Relaxed structures from a DFT study of interstitial H near the interface of orthorhombic Hf0.5Zr0.5O2(100) on amorphous SiO2

They can include metastable forms and reference structures, such as a clean host or a free molecule. Learned potentials proposed many of the starting structures, and made any amorphous part.

A periodic cell (Hf25O174Si37Zr25), relaxed in r2SCAN:
261
Lattice="11.3069 0 0 0.0483 11.343 0 0 0 25.8547" pbc="T T T"
O 11.225 10.191 0.037
O 2.917 6.028 0.108
O 6.73 1.039 0.17
O 4.948 7.662 0.21
O 7.279 8.841 0.242
O 9.311 1.838 0.273
O 4.915 4.148 0.387
O 0.214 6.51 0.392
O 2.47 10.902 0.356
Zr 9.187 4.096 0.843
Zr 2.405 1.8 0.949
Hf 3.561 9.28 1.057
Hf 1.38 5.027 1.21
Zr 11.305 8.486 1.153
Hf 5.92 2.776 1.341
Zr 4.673 5.858 1.289
Zr 6.829 10.671 1.288
Hf 10.469 0.552 1.412
Hf 8.245 7.395 1.394
O 8.801 10.722 1.74
O 4.246 1.603 1.777
O 10.999 3.813 1.802
O 1.885 8.36 1.844
O 6.582 6.253 1.893
O 0.912 1.066 2.449
O 7.646 3.309 2.438
O 5.289 10.048 2.39
O 2.043 3.328 2.513
O 3.063 5.525 2.523
O 8.886 5.608 2.591
O 9.918 7.912 2.555
O 4.175 7.842 2.667
O 11.053 10.188 2.664
O 6.47 0.992 2.751
O 5.251 4.099 2.973
O 0.716 6.166 3.015
O 7.485 8.709 2.962
O 2.994 10.702 3.005
O 9.785 1.644 3.061
Zr 4.582 0.49 3.612
Zr 0.22 2.845 3.602
Zr 7.08 5.109 3.634
Zr 2.425 7.351 3.661
Zr 9.279 9.694 3.709
Hf 7.94 1.818 4.009
Hf 3.438 4.055 4.016
Hf 10.279 6.301 4.023
Hf 5.663 8.57 3.959
Hf 1.242 10.885 3.975
O 3.524 1.991 4.468
O 10.329 4.239 4.518
O 5.831 6.524 4.486
O 1.258 8.803 4.493
O 8.116 11.107 4.522
O 0.506 1.282 5.027
O 5.075 10.329 5.02
O 7.291 3.556 5.064
O 2.788 5.798 5.074
O 9.572 8.089 5.055
O 1.678 3.552 5.241
O 8.471 5.825 5.233
O 6.192 1.292 5.339
O 3.94 8.083 5.265
O 10.726 10.38 5.267
O 9.177 2.018 5.742
O 4.684 4.24 5.719
O 0.197 6.529 5.725
O 6.967 8.808 5.671
O 2.491 11.088 5.698
Zr 2.31 1.804 6.291
Zr 9.105 4.079 6.31
Zr 4.59 6.34 6.283
Zr 0.076 8.63 6.281
Zr 6.863 10.888 6.285
Hf 10.368 0.635 6.61
Hf 8.125 7.427 6.599
Hf 3.658 9.686 6.614
Hf 5.863 2.875 6.668
Hf 1.364 5.131 6.652
O 6.437 6.232 7.116
O 1.931 8.566 7.124
O 4.141 1.738 7.191
O 10.954 3.981 7.167
O 8.687 10.836 7.17
O 0.828 1.13 7.601
O 9.895 7.959 7.645
O 7.627 3.435 7.73
O 3.141 5.664 7.679
O 5.41 10.241 7.661
O 11.04 10.221 7.831
O 1.996 3.395 7.948
O 8.785 5.693 7.854
O 4.285 7.985 7.865
O 6.535 1.163 7.991
O 0.756 6.267 8.348
O 7.516 8.57 8.328
O 9.767 1.76 8.42
O 5.24 3.962 8.427
O 3.066 10.82 8.374
Zr 6.946 5.228 8.927
Zr 2.509 7.44 8.882
Zr 9.219 9.749 8.896
Zr 4.752 0.648 8.974
Zr 0.179 2.896 8.963
Hf 10.216 6.433 9.188
Hf 1.221 10.836 9.15
Hf 5.703 8.717 9.296
Hf 7.936 1.939 9.364
Hf 3.426 4.047 9.357
O 1.211 8.778 9.649
O 5.699 6.621 9.687
O 10.308 4.369 9.825
O 3.531 1.98 9.994
O 8.287 11.289 9.974
O 0.631 1.223 10.119
O 9.61 8.169 10.24
O 2.732 5.836 10.261
O 5.155 10.473 10.27
O 7.302 3.716 10.428
O 8.414 5.994 10.414
O 10.717 10.396 10.372
O 3.893 8.218 10.549
O 1.603 3.558 10.639
O 6.191 1.468 10.65
O 7.029 8.966 10.945
O 11.316 6.564 11.025
O 4.662 4.31 11.062
O 2.264 10.849 11.13
O 9.172 2.223 11.153
Zr 2.184 1.566 11.528
Zr 9.045 4.3 11.511
Zr 4.459 6.42 11.46
Zr 0.146 8.685 11.457
Hf 10.009 0.431 11.68
Zr 6.748 10.976 11.702
Hf 8.247 7.581 11.845
Hf 1.238 5.285 11.865
Hf 5.909 3.063 12.132
O 6.393 6.405 12.164
O 1.842 8.245 12.298
Hf 3.366 9.526 12.32
O 10.872 4.014 12.522
O 0.278 1.502 12.626
O 8.478 11.131 12.604
O 3.011 5.832 12.851
O 9.898 8.212 12.893
O 3.482 1.008 12.978
O 8.787 5.835 13.012
O 10.991 10.355 12.958
O 5.177 10.407 13.114
O 6.094 1.288 13.166
O 7.455 3.836 13.248
O 4.622 7.775 13.192
O 1.9 3.301 13.28
Si 0.286 2.895 13.424
O 7.298 8.325 13.536
O 4.539 3.444 13.596
Si 6.114 7.274 13.578
Si 4.799 0.523 13.808
O 0.799 5.878 13.788
Si 10.344 9.308 14.031
Si 7.816 5.182 14.164
O 2.706 9.888 14.18
Si 2.276 6.149 14.34
Si 3.165 3.532 14.401
O 6.493 6.058 14.628
O 0.31 8.739 14.832
O 11.038 2.714 14.879
O 9.209 9.629 15.138
O 2.888 4.91 15.193
O 2.541 7.469 15.209
Si 1.879 8.956 15.193
O 4.75 0.683 15.435
O 2.852 2.367 15.487
O 8.691 4.997 15.505
O 0.354 0.308 15.974
Si 11.062 1.785 16.2
Si 4.087 1.846 16.389
O 5.05 3.162 16.55
O 9.514 7.372 16.457
O 9.507 1.602 16.598
Si 9.216 8.965 16.633
Si 9.407 5.785 16.742
O 1.791 9.579 16.708
O 10.805 5.029 17.062
Si 0.548 10.519 17.154
O 0.55 2.646 17.314
O 7.488 3.084 17.348
O 7.79 9.17 17.426
O 10.455 9.701 17.401
Si 6.025 3.594 17.768
O 3.648 1.426 17.898
Si 8.7 2.18 17.869
Si 11.091 3.823 18.124
O 6.083 5.174 18.15
O 8.627 5.581 18.127
O 0.799 0.027 18.503
O 8.092 0.934 18.681
O 9.742 3.105 18.712
Si 7.082 8.931 18.895
Si 7.323 5.821 19.013
O 5.536 2.772 19.071
O 5.47 9.097 19.179
O 0.687 4.34 19.331
O 7.303 7.394 19.294
Si 4.226 1.874 19.369
O 1.283 6.922 19.674
O 7.81 9.955 19.913
Si 8.452 0.066 19.991
Si 0.323 10.979 19.985
O 0.58 9.404 20.059
O 10.074 11.261 20.13
O 4.685 0.552 20.151
O 3.271 2.68 20.422
O 7.444 5.065 20.429
Si 1.169 5.458 20.362
O 3.097 8.736 20.416
Si 1.557 8.253 20.565
Si 4.702 8.819 20.605
O 2.638 5.132 20.924
O 1.004 0.473 21.141
O 7.953 0.891 21.259
O 5.068 4.352 21.262
O 5.232 7.466 21.328
Si 3.544 3.928 21.464
O 0.175 5.542 21.641
Si 4.677 0.184 21.733
Si 6.58 4.617 21.717
O 5.064 9.957 21.708
O 1.064 7.958 22.084
O 7.234 3.264 22.285
O 3.257 0.445 22.398
Si 7.232 1.666 22.44
Si 1.684 0.676 22.579
O 5.731 1.083 22.562
O 6.508 5.784 22.843
Si 0.435 6.639 22.814
Si 5.481 7.04 22.874
O 3.309 3.719 23.061
O 1.365 2.141 23.194
O 4.083 6.719 23.604
O 10.387 6.808 23.661
O 6.187 8.233 23.736
O 1.228 10.905 23.659
O 8.084 1.363 23.785
O 1.597 6.225 23.843
Si 2.459 2.89 24.177
Si 2.821 6.959 24.616
O 3.292 1.762 24.971
O 2.624 8.475 25.145
O 10.379 4.639 25.205
Si 10.117 6.32 25.208
Si 5.897 8.685 25.241
Si 7.926 1.869 25.285
Si 1.15 11.044 25.25
O 7.423 3.365 25.638
O 1.853 3.601 25.572
O 5.213 10.103 25.629
O 0.586 1.167 25.773
O 8.549 5.921 25.85
O 9.718 7.931 25.832

A periodic cell (HHf50O348Si74Zr50, charge +1), relaxed in HSE06:
523
Lattice="11.3553 11.343 0 -11.2586 11.343 0 0 0 25.8547" pbc="T T T"
O -1.559 19.326 0.018
O -2.636 5.835 0.068
O 2.923 6.032 0.137
O -0.062 10.16 0.057
O -0.041 21.581 0.057
O -6.351 7.649 0.243
O 4.959 7.66 0.231
O -4.519 12.413 0.179
O 6.796 12.389 0.185
O 2.931 17.338 0.166
O -4.023 8.828 0.267
O 7.273 8.853 0.259
O -1.942 13.208 0.295
O 9.355 13.228 0.297
O 0.397 18.114 0.325
O 0.178 6.422 0.382
O -8.838 10.937 0.354
O 2.473 10.907 0.382
O -6.33 15.523 0.41
O 4.921 15.461 0.418
Zr 2.452 13.161 0.94
Zr -2.199 4.067 1.032
Zr -8.861 13.146 0.969
Zr -2.136 15.463 0.959
Hf 1.145 16.303 0.952
Hf -7.741 9.285 1.056
Hf 3.563 9.297 1.09
Zr 0.003 8.464 1.163
Zr 0.047 19.92 1.213
Hf 1.438 5.057 1.291
Zr 4.696 5.878 1.309
Zr -4.471 10.692 1.278
Zr 6.833 10.683 1.298
Zr 4.695 17.174 1.302
Hf -3.074 7.379 1.419
Hf -0.788 11.898 1.431
Hf 10.504 11.922 1.427
Hf -5.341 14.138 1.36
Hf 5.942 14.109 1.364
Hf -3.014 18.749 1.403
O -2.514 10.723 1.747
O -0.322 3.856 1.758
O 8.79 10.751 1.762
O 4.274 12.925 1.78
O -7.02 12.991 1.793
O -4.72 6.2 1.874
O 1.874 8.335 1.854
O -0.347 15.053 1.85
O -4.648 17.569 1.884
O 1.917 19.817 1.897
O 0.902 1.088 2.448
O -5.974 10.092 2.413
O 5.309 10.06 2.408
O -3.579 14.675 2.439
O 2.064 14.742 2.438
O 7.726 14.657 2.434
O 2.031 3.347 2.509
O -1.382 7.895 2.55
O 0.981 12.414 2.459
O 3.104 5.536 2.559
O -2.446 5.599 2.642
O -2.362 16.953 2.592
O -1.347 19.272 2.569
O -7.151 7.927 2.665
O 4.175 7.858 2.681
O -0.256 10.171 2.66
O -4.783 12.374 2.743
O 3.262 16.93 2.667
O -0.235 21.573 2.699
O 6.503 12.352 2.762
O 0.764 17.504 2.935
O 0.735 6.172 3.02
O -3.802 8.668 2.975
O 7.495 8.705 2.959
O 3.003 10.672 3.01
O -8.291 10.783 3.014
O -5.978 15.449 2.991
O 5.341 15.379 3.002
O -1.518 1.703 3.056
O -1.459 12.947 3.092
Zr 0.224 2.842 3.616
Zr 4.616 11.828 3.614
Zr -6.654 11.854 3.619
Zr 0.306 14.183 3.615
Zr 2.478 18.671 3.628
Zr -4.268 5.117 3.672
Zr 2.443 7.363 3.688
Zr -2.028 9.686 3.711
Zr 9.273 9.688 3.74
Zr -4.176 16.464 3.668
Hf 3.462 4.057 4.048
Hf -1.022 6.301 4.048
Hf -5.65 8.594 3.97
Hf 5.672 8.586 3.976
Hf -10.046 10.881 3.986
Hf 1.243 10.879 3.979
Hf -3.298 13.148 4.023
Hf 7.985 13.154 4.034
Hf 3.477 15.419 4.021
Hf -0.938 17.639 4.023
O -0.949 4.246 4.52
O -5.467 6.542 4.48
O 5.85 6.537 4.485
O 1.273 8.802 4.504
O -3.188 11.094 4.52
O 8.132 11.117 4.533
O 3.562 13.325 4.454
O -7.705 13.352 4.49
O -0.901 15.585 4.521
O 1.32 20.149 4.507
O 0.518 1.293 5.011
O -6.235 10.349 5.026
O 5.081 10.342 5.026
O 0.564 12.624 5.026
O 2.798 5.808 5.084
O -1.728 8.092 5.052
O -3.95 14.904 5.056
O 7.354 14.902 5.061
O 2.812 17.161 5.123
O -1.671 19.436 5.059
O 1.696 3.551 5.243
O -2.82 5.819 5.249
O 1.74 14.89 5.229
O -2.769 17.168 5.226
O -7.346 8.083 5.268
O 3.957 8.083 5.272
O -0.573 10.374 5.26
O -5.038 12.633 5.346
O -0.525 21.724 5.279
O 6.264 12.637 5.353
O 0.209 6.544 5.722
O -4.334 8.825 5.67
O 6.992 8.831 5.66
O -8.816 11.105 5.705
O 2.499 11.098 5.687
O -2.072 13.373 5.745
O 9.242 13.377 5.736
O -6.549 15.609 5.719
O 4.747 15.61 5.705
O 0.254 17.883 5.712
Zr -2.198 4.078 6.319
Zr 4.593 6.348 6.3
Zr 0.077 8.634 6.286
Zr -4.44 10.883 6.291
Zr 6.865 10.892 6.297
Zr -8.943 13.147 6.296
Zr 2.361 13.142 6.284
Zr -2.141 15.425 6.305
Zr 4.625 17.692 6.292
Zr 0.136 19.977 6.279
Hf -3.188 7.431 6.605
Hf -7.65 9.688 6.616
Hf 3.656 9.692 6.62
Hf -0.887 11.979 6.613
Hf 10.417 11.98 6.617
Hf -3.122 18.775 6.601
Hf 1.367 5.136 6.661
Hf -5.386 14.218 6.676
Hf 5.905 14.226 6.671
Hf 1.421 16.48 6.661
O -4.879 6.248 7.115
O 1.926 8.583 7.129
O -4.82 17.598 7.115
O 1.979 19.927 7.136
O -0.357 4.004 7.172
O -2.621 10.848 7.174
O 8.684 10.857 7.182
O -7.119 13.107 7.198
O 4.185 13.099 7.185
O -0.307 15.338 7.169
O 0.829 1.145 7.586
O -1.409 7.964 7.638
O 5.412 10.247 7.65
O 0.882 12.48 7.587
O -1.355 19.31 7.642
O 3.145 5.677 7.673
O -5.895 10.249 7.652
O -3.623 14.788 7.718
O 7.677 14.786 7.717
O 3.2 17.015 7.691
O -0.27 10.226 7.824
O -2.478 17.044 7.843
O -0.221 21.573 7.831
O 1.99 3.408 7.945
O -2.534 5.699 7.855
O -7.032 7.995 7.867
O 4.276 7.994 7.867
O 2.04 14.747 7.936
O -4.733 12.517 7.99
O 6.572 12.516 7.99
O 0.765 6.284 8.339
O -3.781 8.589 8.319
O 7.529 8.591 8.313
O 0.815 17.629 8.334
O -1.53 1.783 8.41
O -8.232 10.843 8.363
O 3.074 10.838 8.361
O -1.478 13.115 8.411
O -6.006 15.325 8.416
O 5.297 15.317 8.416
Zr -4.364 5.23 8.922
Zr 2.506 7.443 8.883
Zr -2.08 9.75 8.891
Zr 9.231 9.749 8.892
Zr -4.309 16.574 8.92
Zr 2.556 18.788 8.884
Zr 0.184 2.896 8.957
Zr -6.508 11.994 8.969
Zr 4.798 11.995 8.967
Zr 0.232 14.238 8.951
Hf 1.228 10.832 9.149
Hf -1.089 6.428 9.186
Hf -10.077 10.833 9.151
Hf -1.038 17.773 9.183
Hf -5.598 8.72 9.292
Hf 5.713 8.718 9.291
Hf 3.435 4.043 9.359
Hf -3.316 13.282 9.359
Hf 7.988 13.281 9.359
Hf 3.477 15.391 9.354
O -5.592 6.629 9.683
O 5.716 6.627 9.681
O 1.221 8.781 9.651
O 1.271 20.127 9.653
O -0.979 4.37 9.83
O -0.934 15.713 9.823
O -2.99 11.295 9.971
O 8.318 11.296 9.973
O -7.709 13.327 10
O 3.595 13.325 9.994
O 0.649 1.231 10.097
O 0.697 12.573 10.096
O 2.743 5.839 10.247
O -1.696 8.171 10.226
O -6.135 10.483 10.248
O 5.178 10.483 10.24
O -1.646 19.514 10.229
O 2.789 17.184 10.252
O -2.883 5.986 10.404
O -0.581 10.393 10.361
O -3.945 15.065 10.409
O 7.363 15.063 10.409
O -2.833 17.331 10.4
O -0.531 21.736 10.366
O -7.405 8.215 10.54
O 3.901 8.216 10.541
O 1.618 3.555 10.632
O -5.05 12.812 10.638
O 6.255 12.811 10.636
O 1.665 14.899 10.622
O -4.273 8.982 10.934
O 7.038 8.98 10.931
O 0.018 6.572 11.011
O -6.584 15.67 11.047
O 4.723 15.669 11.042
O 0.068 17.915 11.007
O -2.133 2.23 11.139
O -9.028 10.865 11.116
O 2.276 10.862 11.112
O -2.085 13.575 11.136
Zr 4.461 6.425 11.445
Zr 0.132 8.682 11.447
Zr 4.51 17.765 11.445
Zr 0.184 20.025 11.448
Zr -2.258 4.295 11.5
Zr -9.078 12.908 11.52
Zr 2.229 12.907 11.513
Zr -2.21 15.641 11.496
Zr -4.568 10.984 11.693
Zr 6.744 10.981 11.688
Hf -1.271 11.77 11.665
Hf 10.038 11.77 11.669
Hf -3.069 7.578 11.832
Hf -3.017 18.923 11.834
Hf 1.235 5.28 11.857
Hf 1.287 16.624 11.851
O -4.918 6.408 12.149
O 6.389 6.414 12.147
Hf -5.35 14.409 12.119
Hf 5.958 14.408 12.114
O 1.821 8.263 12.284
Hf -7.948 9.52 12.315
Hf 3.352 9.523 12.322
O 1.875 19.603 12.281
O -0.44 4.008 12.521
O -0.388 15.354 12.508
O 0.277 1.503 12.598
O 8.458 11.146 12.593
O -2.852 11.153 12.593
O 0.324 12.845 12.594
O 3.006 5.844 12.827
O 3.061 17.178 12.827
O -1.416 8.208 12.877
O -0.348 10.351 12.94
O -1.361 19.551 12.88
O -0.289 21.693 12.943
O -2.525 5.83 12.989
O 3.515 12.347 12.963
O -7.795 12.357 12.974
O -2.476 17.173 12.989
O -6.14 10.422 13.088
O 5.169 10.415 13.082
O -5.182 12.635 13.144
O 6.129 12.631 13.137
O -6.684 7.771 13.168
O 4.621 7.772 13.173
O -3.804 15.185 13.226
O 7.504 15.183 13.225
O 1.891 3.297 13.28
O 1.943 14.636 13.264
Si 0.28 2.884 13.418
Si 0.331 14.23 13.405
O -4.015 8.319 13.517
O 7.294 8.322 13.518
Si -5.196 7.271 13.562
Si 6.112 7.275 13.562
O -6.73 14.786 13.571
O 4.577 14.777 13.564
O 0.804 5.872 13.77
Si -6.474 11.875 13.792
Si 4.837 11.87 13.783
O 0.857 17.211 13.766
Si -0.98 9.303 14.02
Si -0.916 20.643 14.022
Si -3.493 5.186 14.144
Si -3.445 16.53 14.145
O -8.594 9.876 14.173
O 2.702 9.882 14.179
Si 2.278 6.152 14.321
Si 2.331 17.484 14.319
Si 3.165 3.534 14.389
Si 3.212 14.866 14.38
O -4.818 6.056 14.605
O -4.77 17.402 14.604
O 0.299 8.749 14.816
O 0.364 20.082 14.813
O -0.281 2.673 14.866
O -0.226 14.037 14.855
O -2.115 9.616 15.127
O 9.218 9.617 15.137
O 2.899 4.918 15.168
O 2.524 7.47 15.195
Si 1.865 8.956 15.186
O 2.944 16.245 15.166
O 2.589 18.801 15.189
Si 1.931 20.287 15.179
O -6.509 12.034 15.417
O 4.8 12.024 15.407
O -2.62 5.013 15.486
O -8.393 13.726 15.488
O 2.906 13.707 15.469
O -2.578 16.355 15.49
O -10.901 11.647 16.003
O 0.387 11.655 15.976
Si -0.26 1.774 16.207
Si -0.206 13.133 16.192
Si -7.159 13.194 16.382
Si 4.14 13.18 16.366
O -1.806 7.376 16.456
O -6.193 14.502 16.549
O 5.096 14.496 16.529
O -1.741 18.712 16.458
Si -2.111 8.964 16.628
O 9.545 12.927 16.611
O -1.758 12.959 16.594
Si -2.027 20.302 16.634
Si -1.915 5.792 16.732
O 1.767 9.578 16.699
Si -1.86 17.128 16.733
O 1.848 20.905 16.692
O -0.522 5.035 17.064
Si 0.526 10.517 17.146
O -0.467 16.37 17.051
Si 0.616 21.843 17.16
O 0.524 2.651 17.312
O 0.59 14.001 17.298
O 7.527 14.422 17.326
O -3.533 9.168 17.431
O 7.811 9.17 17.432
O -0.874 9.704 17.387
O -3.77 14.417 17.37
O -0.784 21.028 17.399
Si 6.066 14.931 17.746
Si -5.231 14.936 17.773
O 3.708 12.747 17.871
O -7.596 12.766 17.889
Si -2.551 13.521 17.878
Si 8.731 13.523 17.868
Si -0.241 3.828 18.121
O -2.703 5.59 18.11
Si -0.174 15.172 18.115
O 6.117 16.508 18.136
O -2.639 16.922 18.117
O -5.174 16.514 18.157
O -10.408 11.315 18.521
O 0.811 11.365 18.5
O -1.589 3.114 18.703
O -3.129 12.271 18.702
O 8.115 12.302 18.71
O -1.511 14.449 18.712
Si -4.246 8.932 18.899
Si 7.104 8.932 18.899
Si -4.005 5.821 18.997
O 5.579 14.107 19.044
Si -3.934 17.166 19.012
O -5.728 14.118 19.072
O -5.855 9.096 19.205
O 5.493 9.09 19.183
O 0.651 4.334 19.341
O -4.037 7.391 19.285
O 7.318 7.394 19.297
Si 4.278 13.203 19.338
O 0.716 15.698 19.326
Si -7.033 13.215 19.361
O 1.29 6.899 19.663
O 1.311 18.268 19.702
O -3.52 9.957 19.915
O 7.83 9.961 19.912
O 0.591 9.366 20.004
Si 0.315 10.937 19.977
Si -2.801 11.394 20.01
Si 8.511 11.418 19.995
Si 0.38 22.315 19.994
O 10.089 11.294 20.083
O 4.735 11.894 20.14
O 0.593 20.74 20.132
O -1.236 11.199 20.175
O -6.583 11.902 20.16
O -3.876 5.071 20.413
Si 1.166 5.444 20.358
O -8.232 8.737 20.426
O 3.112 8.713 20.386
O -7.987 14.023 20.412
O 3.316 14.013 20.378
O -3.82 16.417 20.433
Si 1.21 16.795 20.367
Si 1.575 8.236 20.531
Si -6.63 8.822 20.626
Si 4.713 8.81 20.597
Si 1.59 19.591 20.595
O 2.636 5.116 20.907
O 2.682 16.456 20.905
O 1.063 11.734 21.146
O -10.261 11.818 21.155
O 5.111 15.682 21.248
O 5.227 7.468 21.347
O -3.285 12.229 21.279
O 8.051 12.212 21.298
O -6.192 15.689 21.278
O -6.116 7.476 21.37
Si 3.59 15.247 21.425
Si 3.543 3.921 21.453
O 0.199 5.548 21.659
O -6.283 9.967 21.725
O 5.061 9.953 21.694
Si -6.59 11.54 21.74
Si 4.734 11.522 21.717
Si -4.679 15.965 21.718
Si 6.62 15.956 21.697
O 0.243 16.865 21.67
O 1.083 7.971 22.059
O 1.124 19.281 22.119
O -4.022 14.61 22.279
O 7.281 14.603 22.254
O -8.001 11.835 22.417
O 3.318 11.776 22.394
Si -4.019 13.014 22.443
Si 7.292 13.01 22.438
O 5.799 12.411 22.542
Si -9.579 12.031 22.587
Si 1.74 11.959 22.576
O -5.513 12.42 22.561
O -4.807 5.773 22.829
Si 0.461 6.669 22.804
O -4.753 17.129 22.847
Si 0.509 17.958 22.84
Si -5.836 7.025 22.899
Si 5.485 7.044 22.888
O 3.285 3.72 23.049
O 3.349 15.003 23.015
O 1.347 2.148 23.215
O 1.404 13.425 23.173
O 4.095 6.722 23.635
O -0.895 6.814 23.664
O -10.077 10.924 23.675
O 1.253 10.868 23.683
O 4.151 18.022 23.67
O -0.85 18.101 23.696
O -5.117 8.208 23.766
O 6.185 8.236 23.757
O -3.171 12.742 23.8
O 8.128 12.756 23.805
O 1.603 6.263 23.859
O 1.67 17.552 23.871
Si 2.515 14.17 24.127
Si 2.442 2.917 24.18
Si 2.838 6.969 24.644
Si 2.885 18.278 24.674
H -0.18 4.14 24.818
O -1.023 4.561 25.023
O 3.338 13.076 24.968
O -7.974 13.177 25.015
Si -1.175 6.341 25.206
O 2.636 8.476 25.181
O 2.724 19.806 25.179
Si -5.405 8.665 25.267
Si 5.893 8.691 25.259
Si 1.161 11.028 25.271
Si -10.163 11.083 25.261
Si -3.317 13.24 25.301
Si 7.971 13.249 25.305
Si -1.059 17.781 25.283
O 1.755 3.65 25.527
O 1.884 14.897 25.492
O -0.576 16.136 25.541
O -6.068 10.095 25.65
O 5.209 10.102 25.66
O -3.803 14.742 25.663
O 7.463 14.732 25.691
O 0.582 1.201 25.784
O -1.593 7.909 25.836
O 0.633 12.49 25.788
O -2.606 17.241 25.84
